Relaxed structures from a DFT study of a single Ir adatom on Ir(111) with Co in a quarter of its top layer

They can include metastable forms and reference structures, such as a clean host or a free molecule. Learned potentials proposed many of the starting structures, and made any amorphous part.

A clean slab (Co4Ir60, net moment 8.5 μB), relaxed in r2SCAN+rVV10 with the first 32 atoms held:
64
Lattice="10.8442 0 0 5.4221 9.3913 0 0 0 22.1" pbc="T T F"
Ir 1.355 0.783 2
Ir 4.067 0.783 2
Ir 6.778 0.783 2
Ir 9.489 0.783 2
Ir 2.711 3.13 2
Ir 5.422 3.13 2
Ir 8.133 3.13 2
Ir 10.844 3.13 2
Ir 4.067 5.478 2
Ir 6.778 5.478 2
Ir 9.489 5.478 2
Ir 12.2 5.478 2
Ir 5.422 7.826 2
Ir 8.133 7.826 2
Ir 10.844 7.826 2
Ir 13.555 7.826 2
Ir 2.711 1.565 4.214
Ir 5.422 1.565 4.214
Ir 8.133 1.565 4.214
Ir 10.844 1.565 4.214
Ir 4.067 3.913 4.214
Ir 6.778 3.913 4.214
Ir 9.489 3.913 4.214
Ir 12.2 3.913 4.214
Ir 5.422 6.261 4.214
Ir 8.133 6.261 4.214
Ir 10.844 6.261 4.214
Ir 13.555 6.261 4.214
Ir 6.778 8.609 4.214
Ir 9.489 8.609 4.214
Ir 12.2 8.609 4.214
Ir 14.911 8.609 4.214
Ir 0.004 0.002 6.401
Ir 2.707 0.002 6.401
Ir 5.426 0.002 6.401
Ir 8.129 0.002 6.401
Ir 1.355 2.344 6.401
Ir 4.067 2.348 6.406
Ir 6.778 2.344 6.401
Ir 9.489 2.348 6.406
Ir 2.715 4.698 6.401
Ir 5.418 4.698 6.401
Ir 8.137 4.698 6.401
Ir 10.841 4.698 6.401
Ir 4.067 7.039 6.401
Ir 6.778 7.043 6.406
Ir 9.489 7.039 6.401
Ir 12.2 7.043 6.406
Co 1.355 0.783 8.54
Co 6.778 0.783 8.54
Co 4.067 5.478 8.54
Co 9.489 5.478 8.54
Ir 4.067 0.782 8.554
Ir 9.489 0.782 8.554
Ir 2.711 3.131 8.554
Ir 5.422 3.131 8.554
Ir 8.133 3.131 8.554
Ir 10.845 3.131 8.554
Ir 6.778 5.478 8.554
Ir 12.2 5.478 8.554
Ir 5.422 7.826 8.554
Ir 8.133 7.826 8.554
Ir 10.844 7.826 8.554
Ir 13.555 7.826 8.554

A clean slab (Co4Ir60, net moment 5.3 μB), relaxed in PBEsol with the first 32 atoms held:
64
Lattice="10.834 0 0 5.417 9.3825 0 0 0 22.0792" pbc="T T F"
Ir 1.354 0.782 1.998
Ir 4.063 0.782 1.998
Ir 6.771 0.782 1.998
Ir 9.48 0.782 1.998
Ir 2.708 3.127 1.998
Ir 5.417 3.127 1.998
Ir 8.126 3.127 1.998
Ir 10.834 3.127 1.998
Ir 4.063 5.473 1.998
Ir 6.771 5.473 1.998
Ir 9.48 5.473 1.998
Ir 12.188 5.473 1.998
Ir 5.417 7.819 1.998
Ir 8.126 7.819 1.998
Ir 10.834 7.819 1.998
Ir 13.543 7.819 1.998
Ir 2.708 1.564 4.21
Ir 5.417 1.564 4.21
Ir 8.126 1.564 4.21
Ir 10.834 1.564 4.21
Ir 4.063 3.909 4.21
Ir 6.771 3.909 4.21
Ir 9.48 3.909 4.21
Ir 12.188 3.909 4.21
Ir 5.417 6.255 4.21
Ir 8.126 6.255 4.21
Ir 10.834 6.255 4.21
Ir 13.543 6.255 4.21
Ir 6.771 8.601 4.21
Ir 9.48 8.601 4.21
Ir 12.188 8.601 4.21
Ir 14.897 8.601 4.21
Ir 0.008 0.005 6.393
Ir 2.701 0.005 6.393
Ir 5.425 0.005 6.393
Ir 8.118 0.005 6.393
Ir 1.354 2.337 6.393
Ir 4.063 2.346 6.394
Ir 6.771 2.337 6.393
Ir 9.48 2.346 6.394
Ir 2.716 4.696 6.393
Ir 5.409 4.696 6.393
Ir 8.133 4.696 6.393
Ir 10.826 4.696 6.393
Ir 4.063 7.028 6.393
Ir 6.771 7.037 6.394
Ir 9.48 7.028 6.393
Ir 12.188 7.037 6.394
Co 1.354 0.782 8.481
Ir 4.063 0.783 8.538
Co 6.771 0.782 8.481
Ir 9.48 0.783 8.538
Ir 2.71 3.127 8.538
Ir 5.416 3.127 8.538
Ir 8.127 3.127 8.538
Ir 10.833 3.127 8.538
Co 4.063 5.473 8.481
Ir 6.771 5.475 8.538
Co 9.48 5.473 8.481
Ir 12.188 5.475 8.538
Ir 5.418 7.818 8.538
Ir 8.124 7.818 8.538
Ir 10.835 7.818 8.538
Ir 13.541 7.818 8.538

A clean slab (Co4Ir60), relaxed in PBEsol with the first 32 atoms held:
64
Lattice="10.834 0 0 5.417 9.3825 0 0 0 22.0792" pbc="T T F"
Ir 1.354 0.782 1.998
Ir 4.063 0.782 1.998
Ir 6.771 0.782 1.998
Ir 9.48 0.782 1.998
Ir 2.708 3.128 1.998
Ir 5.417 3.128 1.998
Ir 8.126 3.128 1.998
Ir 10.834 3.128 1.998
Ir 4.063 5.473 1.998
Ir 6.771 5.473 1.998
Ir 9.48 5.473 1.998
Ir 12.188 5.473 1.998
Ir 5.417 7.819 1.998
Ir 8.126 7.819 1.998
Ir 10.834 7.819 1.998
Ir 13.543 7.819 1.998
Ir 2.708 1.564 4.21
Ir 5.417 1.564 4.21
Ir 8.126 1.564 4.21
Ir 10.834 1.564 4.21
Ir 4.063 3.909 4.21
Ir 6.771 3.909 4.21
Ir 9.48 3.909 4.21
Ir 12.188 3.909 4.21
Ir 5.417 6.255 4.21
Ir 8.126 6.255 4.21
Ir 10.834 6.255 4.21
Ir 13.542 6.255 4.21
Ir 6.771 8.601 4.21
Ir 9.48 8.601 4.21
Ir 12.188 8.601 4.21
Ir 14.897 8.601 4.21
Ir 0.006 0.004 6.393
Ir 2.702 0.004 6.393
Ir 5.423 0.004 6.393
Ir 8.119 0.004 6.393
Ir 1.354 2.338 6.393
Ir 4.064 2.346 6.395
Ir 6.771 2.338 6.393
Ir 9.481 2.346 6.395
Ir 2.715 4.695 6.393
Ir 5.41 4.695 6.393
Ir 8.132 4.695 6.393
Ir 10.828 4.695 6.393
Ir 4.063 7.029 6.393
Ir 6.772 7.037 6.395
Ir 9.48 7.029 6.393
Ir 12.189 7.037 6.395
Co 1.355 0.782 8.477
Ir 4.061 0.784 8.538
Co 6.772 0.782 8.477
Ir 9.478 0.784 8.538
Ir 2.709 3.125 8.538
Ir 5.416 3.127 8.537
Ir 8.126 3.125 8.538
Ir 10.833 3.127 8.537
Co 4.064 5.474 8.477
Ir 6.769 5.475 8.538
Co 9.481 5.474 8.477
Ir 12.186 5.475 8.538
Ir 5.418 7.816 8.538
Ir 8.124 7.818 8.537
Ir 10.834 7.816 8.538
Ir 13.541 7.818 8.537

A clean slab (Co4Ir60, net moment 6.6 μB), relaxed in RPBE with the first 32 atoms held:
64
Lattice="10.9924 0 0 5.4962 9.5197 0 0 0 22.4021" pbc="T T F"
Ir 1.374 0.793 2.027
Ir 4.122 0.793 2.027
Ir 6.87 0.793 2.027
Ir 9.618 0.793 2.027
Ir 2.748 3.173 2.027
Ir 5.496 3.173 2.027
Ir 8.244 3.173 2.027
Ir 10.992 3.173 2.027
Ir 4.122 5.553 2.027
Ir 6.87 5.553 2.027
Ir 9.618 5.553 2.027
Ir 12.366 5.553 2.027
Ir 5.496 7.933 2.027
Ir 8.244 7.933 2.027
Ir 10.992 7.933 2.027
Ir 13.741 7.933 2.027
Ir 2.748 1.587 4.271
Ir 5.496 1.587 4.271
Ir 8.244 1.587 4.271
Ir 10.992 1.587 4.271
Ir 4.122 3.967 4.271
Ir 6.87 3.967 4.271
Ir 9.618 3.967 4.271
Ir 12.367 3.967 4.271
Ir 5.496 6.346 4.271
Ir 8.244 6.346 4.271
Ir 10.992 6.346 4.271
Ir 13.741 6.346 4.271
Ir 6.87 8.726 4.271
Ir 9.618 8.726 4.271
Ir 12.366 8.726 4.271
Ir 15.115 8.726 4.271
Ir 0.007 0.004 6.483
Ir 2.741 0.004 6.483
Ir 5.503 0.004 6.483
Ir 8.238 0.004 6.483
Ir 1.374 2.372 6.483
Ir 4.122 2.38 6.487
Ir 6.87 2.372 6.483
Ir 9.618 2.38 6.487
Ir 2.755 4.764 6.483
Ir 5.49 4.764 6.483
Ir 8.251 4.764 6.483
Ir 10.986 4.764 6.483
Ir 4.122 7.132 6.483
Ir 6.87 7.14 6.487
Ir 9.618 7.132 6.483
Ir 12.367 7.14 6.487
Co 1.374 0.793 8.628
Co 6.87 0.793 8.628
Co 4.122 5.553 8.628
Co 9.618 5.553 8.628
Ir 4.122 0.794 8.665
Ir 9.618 0.794 8.665
Ir 2.748 3.173 8.665
Ir 5.496 3.173 8.665
Ir 8.245 3.173 8.665
Ir 10.992 3.173 8.665
Ir 6.87 5.554 8.665
Ir 12.367 5.554 8.665
Ir 5.497 7.933 8.665
Ir 8.244 7.933 8.665
Ir 10.993 7.933 8.665
Ir 13.74 7.933 8.665

A clean slab (Co4Ir60), relaxed in RPBE with the first 32 atoms held:
64
Lattice="10.9924 0 0 5.4962 9.5197 0 0 0 22.4021" pbc="T T F"
Ir 1.374 0.793 2.027
Ir 4.122 0.793 2.027
Ir 6.87 0.793 2.027
Ir 9.618 0.793 2.027
Ir 2.748 3.173 2.027
Ir 5.496 3.173 2.027
Ir 8.244 3.173 2.027
Ir 10.992 3.173 2.027
Ir 4.122 5.553 2.027
Ir 6.87 5.553 2.027
Ir 9.618 5.553 2.027
Ir 12.367 5.553 2.027
Ir 5.496 7.933 2.027
Ir 8.244 7.933 2.027
Ir 10.992 7.933 2.027
Ir 13.741 7.933 2.027
Ir 2.748 1.587 4.271
Ir 5.496 1.587 4.271
Ir 8.244 1.587 4.271
Ir 10.992 1.587 4.271
Ir 4.122 3.967 4.271
Ir 6.87 3.967 4.271
Ir 9.618 3.967 4.271
Ir 12.367 3.967 4.271
Ir 5.496 6.346 4.271
Ir 8.244 6.346 4.271
Ir 10.992 6.346 4.271
Ir 13.741 6.346 4.271
Ir 6.87 8.726 4.271
Ir 9.618 8.726 4.271
Ir 12.367 8.726 4.271
Ir 15.115 8.726 4.271
Ir 0.005 0.004 6.483
Ir 2.743 0.004 6.483
Ir 5.502 0.004 6.483
Ir 8.239 0.004 6.483
Ir 1.374 2.374 6.483
Ir 4.122 2.379 6.488
Ir 6.87 2.374 6.483
Ir 9.618 2.379 6.488
Ir 2.753 4.763 6.483
Ir 5.491 4.763 6.483
Ir 8.25 4.763 6.483
Ir 10.987 4.763 6.483
Ir 4.122 7.134 6.483
Ir 6.87 7.139 6.488
Ir 9.618 7.134 6.483
Ir 12.367 7.139 6.488
Co 1.374 0.792 8.621
Co 6.87 0.792 8.621
Co 4.122 5.552 8.621
Co 9.618 5.552 8.621
Ir 4.122 0.794 8.662
Ir 9.618 0.794 8.662
Ir 2.751 3.175 8.664
Ir 5.493 3.175 8.664
Ir 8.247 3.175 8.664
Ir 10.99 3.175 8.664
Ir 6.87 5.554 8.662
Ir 12.367 5.554 8.662
Ir 5.499 7.934 8.664
Ir 8.242 7.934 8.664
Ir 10.995 7.934 8.664
Ir 13.738 7.934 8.664
